Relaxed structures: Fm-3m Mg2Si(110) on Ibam Ba2ZnAs2(010)

3 cells of Mg2Si(110) on 2 of Ba2ZnAs2(010), with [001] along [001]; the film is strained by +3.5% and +2.6% in the plane and −1.2% along its normal. The learned potential PET-MAD placed the film on the substrate, for up to three pairs of terminations. DFT then relaxed up to 6 Å on each side of the interface, with the rest of the substrate held and the rest of the film rigid, and the same atoms of each slab alone.

The interface (32 As, 32 Ba, 60 Mg, 30 Si and 16 Zn atoms), relaxed in r2SCAN+rVV10:
170
Lattice="6.543 0 0 0 13.7614 0 0 0 60.48" pbc="T T F"
Ba 3.272 1.462 7.135
Ba 6.541 5.43 7.133
Ba 3.272 8.343 7.135
Ba 6.541 12.31 7.133
As 0 2.061 7.584
As 3.267 4.833 7.584
As 0 8.942 7.584
As 3.267 11.714 7.584
Zn 1.639 3.448 9.03
Zn 4.907 3.45 9.031
Zn 1.639 10.329 9.03
Zn 4.907 10.33 9.031
As 3.272 2.05 10.415
As 0 4.838 10.417
As 3.272 8.931 10.415
As 0 11.719 10.417
Ba 0 1.338 10.872
Ba 3.27 5.554 10.874
Ba 0 8.219 10.872
Ba 3.27 12.435 10.874
Ba 3.272 2.097 13.819
Ba 0 4.784 13.819
Ba 3.272 8.978 13.819
Ba 0 11.664 13.819
As 0 1.385 14.242
As 3.272 5.495 14.242
As 0 8.266 14.242
As 3.272 12.376 14.242
Zn 1.636 0 15.687
Zn 4.907 0 15.687
Zn 1.636 6.881 15.687
Zn 4.907 6.881 15.687
As 3.272 1.385 17.133
As 0 5.495 17.133
As 3.272 8.266 17.133
As 0 12.376 17.133
Ba 0 2.097 17.556
Ba 3.272 4.784 17.556
Ba 0 8.978 17.556
Ba 3.272 11.664 17.556
Ba 3.272 1.343 20.537
Ba 0 5.537 20.537
Ba 3.272 8.224 20.537
Ba 0 12.418 20.537
As 0 2.055 20.96
As 3.272 4.826 20.96
As 0 8.936 20.96
As 3.272 11.706 20.96
Zn 1.636 3.44 22.405
Zn 4.907 3.44 22.405
Zn 1.636 10.321 22.405
Zn 4.907 10.321 22.405
As 3.272 2.055 23.851
As 0 4.826 23.851
As 3.272 8.936 23.851
As 0 11.706 23.851
Ba 0 1.343 24.274
Ba 3.272 5.537 24.274
Ba 0 8.224 24.274
Ba 3.272 12.418 24.274
Ba 3.286 2.046 27.238
Ba 0.008 4.75 27.243
Ba 3.263 8.975 27.248
Ba 6.529 11.679 27.234
As 3.243 5.466 27.576
As 0.027 8.254 27.578
As 0.028 1.362 27.758
As 3.244 12.361 27.756
Zn 4.905 6.857 29.009
Zn 1.636 6.858 29.088
Zn 1.635 13.742 29.167
Zn 4.91 13.741 29.188
As 6.486 5.566 30.534
As 3.327 8.142 30.538
As 3.378 1.427 30.56
As 6.438 12.285 30.561
Ba 3.329 4.691 30.745
Ba 6.483 9.016 30.749
Ba 0.14 2.009 31.183
Ba 3.135 11.699 31.158
Mg 0.104 6.435 33.22
Mg 3.171 7.257 33.226
Mg 3.366 1.964 33.312
Mg 6.46 11.728 33.32
Si 1.788 4.397 33.596
Si 1.489 9.295 33.598
Si 1.642 13.727 33.783
Mg 0.757 2.246 34.617
Mg 2.557 11.445 34.577
Si 4.909 6.848 35.542
Si 4.931 2.278 35.724
Mg 3.341 4.561 35.682
Mg 6.482 9.132 35.686
Si 4.894 11.41 35.732
Mg 0.036 4.721 35.766
Mg 3.235 8.975 35.771
Mg 3.325 0.099 35.893
Mg 6.5 13.584 35.892
Mg 0.025 2.265 37.975
Mg 3.277 2.312 37.994
Si 1.633 4.571 37.992
Mg 3.267 6.8 37.959
Mg 0.009 6.888 37.959
Si 1.643 9.116 37.996
Mg 0.003 11.376 37.996
Mg 3.249 11.424 37.975
Si 1.639 13.727 38.056
Si 4.91 2.256 40.197
Mg 3.28 4.551 40.197
Mg 6.537 4.551 40.197
Si 4.91 6.843 40.197
Mg 3.28 9.138 40.197
Mg 6.537 9.138 40.197
Si 4.91 11.43 40.197
Mg 3.28 13.725 40.197
Mg 6.537 13.726 40.197
Mg 0.009 2.257 42.405
Mg 3.266 2.258 42.404
Si 1.639 4.55 42.405
Mg 0.009 6.844 42.405
Mg 3.266 6.845 42.404
Si 1.639 9.137 42.405
Mg 0.009 11.431 42.405
Mg 3.266 11.432 42.404
Si 1.639 13.724 42.405
Si 4.91 2.256 44.612
Mg 3.28 4.551 44.612
Mg 6.537 4.551 44.611
Si 4.91 6.843 44.612
Mg 3.28 9.138 44.612
Mg 6.537 9.138 44.611
Si 4.91 11.43 44.612
Mg 3.28 13.725 44.612
Mg 6.537 13.726 44.611
Mg 0.009 2.257 46.82
Mg 3.266 2.258 46.819
Si 1.639 4.55 46.819
Mg 0.009 6.844 46.82
Mg 3.266 6.845 46.819
Si 1.639 9.137 46.819
Mg 0.009 11.431 46.82
Mg 3.266 11.432 46.819
Si 1.639 13.724 46.819
Si 4.91 2.256 49.027
Mg 3.28 4.551 49.027
Mg 6.537 4.551 49.026
Si 4.91 6.843 49.027
Mg 3.28 9.138 49.027
Mg 6.537 9.138 49.026
Si 4.91 11.43 49.027
Mg 3.28 13.725 49.027
Mg 6.537 13.726 49.026
Mg 3.284 2.257 51.24
Mg 6.531 2.257 51.241
Mg 3.284 6.844 51.24
Mg 6.531 6.844 51.241
Mg 3.284 11.431 51.24
Mg 6.531 11.431 51.241
Si 1.638 4.551 51.283
Si 1.638 9.138 51.283
Si 1.638 13.725 51.283
Mg 3.442 4.548 53.309
Mg 6.364 4.549 53.307
Mg 3.442 9.135 53.309
Mg 6.364 9.136 53.307
Mg 3.442 13.722 53.309
Mg 6.364 13.724 53.307
Si 4.905 2.253 53.425
Si 4.905 6.84 53.425
Si 4.905 11.427 53.425

The strained slab of Fm-3m Mg2Si(110) alone (60 Mg and 30 Si atoms), relaxed in r2SCAN+rVV10:
90
Lattice="6.543 0 0 0 13.7614 0 0 0 33.6" pbc="T T F"
Si 1.636 4.54 6.896
Si 1.636 9.13 6.896
Si 1.636 13.715 6.896
Mg 0.172 2.248 7.017
Mg 3.095 2.25 7.019
Mg 0.172 6.835 7.018
Mg 3.093 6.837 7.019
Mg 0.17 11.423 7.016
Mg 3.091 11.426 7.022
Si 4.91 2.251 9.04
Si 4.908 6.837 9.041
Si 4.909 11.425 9.041
Mg 0.017 4.544 9.086
Mg 3.259 4.544 9.085
Mg 0.017 9.131 9.086
Mg 3.259 9.13 9.085
Mg 0.017 13.718 9.086
Mg 3.26 13.719 9.084
Mg 0.026 2.252 11.285
Mg 3.25 2.251 11.286
Si 1.639 4.543 11.317
Mg 0.025 6.838 11.285
Mg 3.249 6.837 11.286
Si 1.639 9.131 11.316
Mg 0.025 11.425 11.286
Mg 3.249 11.425 11.286
Si 1.639 13.719 11.316
Si 4.91 2.25 13.476
Mg 3.28 4.545 13.477
Mg 6.537 4.545 13.476
Si 4.91 6.837 13.476
Mg 3.28 9.132 13.477
Mg 6.537 9.133 13.476
Si 4.91 11.425 13.476
Mg 3.28 13.719 13.477
Mg 6.537 13.72 13.476
Mg 0.009 2.251 15.684
Mg 3.266 2.252 15.683
Si 1.639 4.544 15.684
Mg 0.009 6.838 15.684
Mg 3.266 6.839 15.683
Si 1.639 9.131 15.684
Mg 0.009 11.426 15.684
Mg 3.266 11.426 15.683
Si 1.639 13.718 15.684
Si 4.91 2.25 17.891
Mg 3.28 4.545 17.892
Mg 6.537 4.545 17.891
Si 4.91 6.837 17.891
Mg 3.28 9.132 17.892
Mg 6.537 9.133 17.891
Si 4.91 11.425 17.891
Mg 3.28 13.719 17.892
Mg 6.537 13.72 17.891
Mg 0.009 2.251 20.099
Mg 3.266 2.252 20.098
Si 1.639 4.544 20.099
Mg 0.009 6.838 20.099
Mg 3.266 6.839 20.098
Si 1.639 9.131 20.099
Mg 0.009 11.426 20.099
Mg 3.266 11.426 20.098
Si 1.639 13.718 20.099
Si 4.91 2.25 22.306
Mg 3.28 4.545 22.306
Mg 6.537 4.545 22.305
Si 4.91 6.837 22.306
Mg 3.28 9.132 22.306
Mg 6.537 9.133 22.305
Si 4.91 11.425 22.306
Mg 3.28 13.719 22.306
Mg 6.537 13.72 22.305
Mg 3.284 2.251 24.519
Mg 6.531 2.251 24.521
Mg 3.284 6.838 24.519
Mg 6.531 6.838 24.521
Mg 3.284 11.425 24.519
Mg 6.531 11.426 24.521
Si 1.637 4.545 24.562
Si 1.637 9.132 24.562
Si 1.637 13.72 24.562
Mg 3.442 4.542 26.589
Mg 6.364 4.544 26.586
Mg 3.442 9.13 26.589
Mg 6.364 9.131 26.586
Mg 3.442 13.717 26.589
Mg 6.364 13.718 26.586
Si 4.905 2.247 26.704
Si 4.905 6.834 26.704
Si 4.905 11.421 26.704
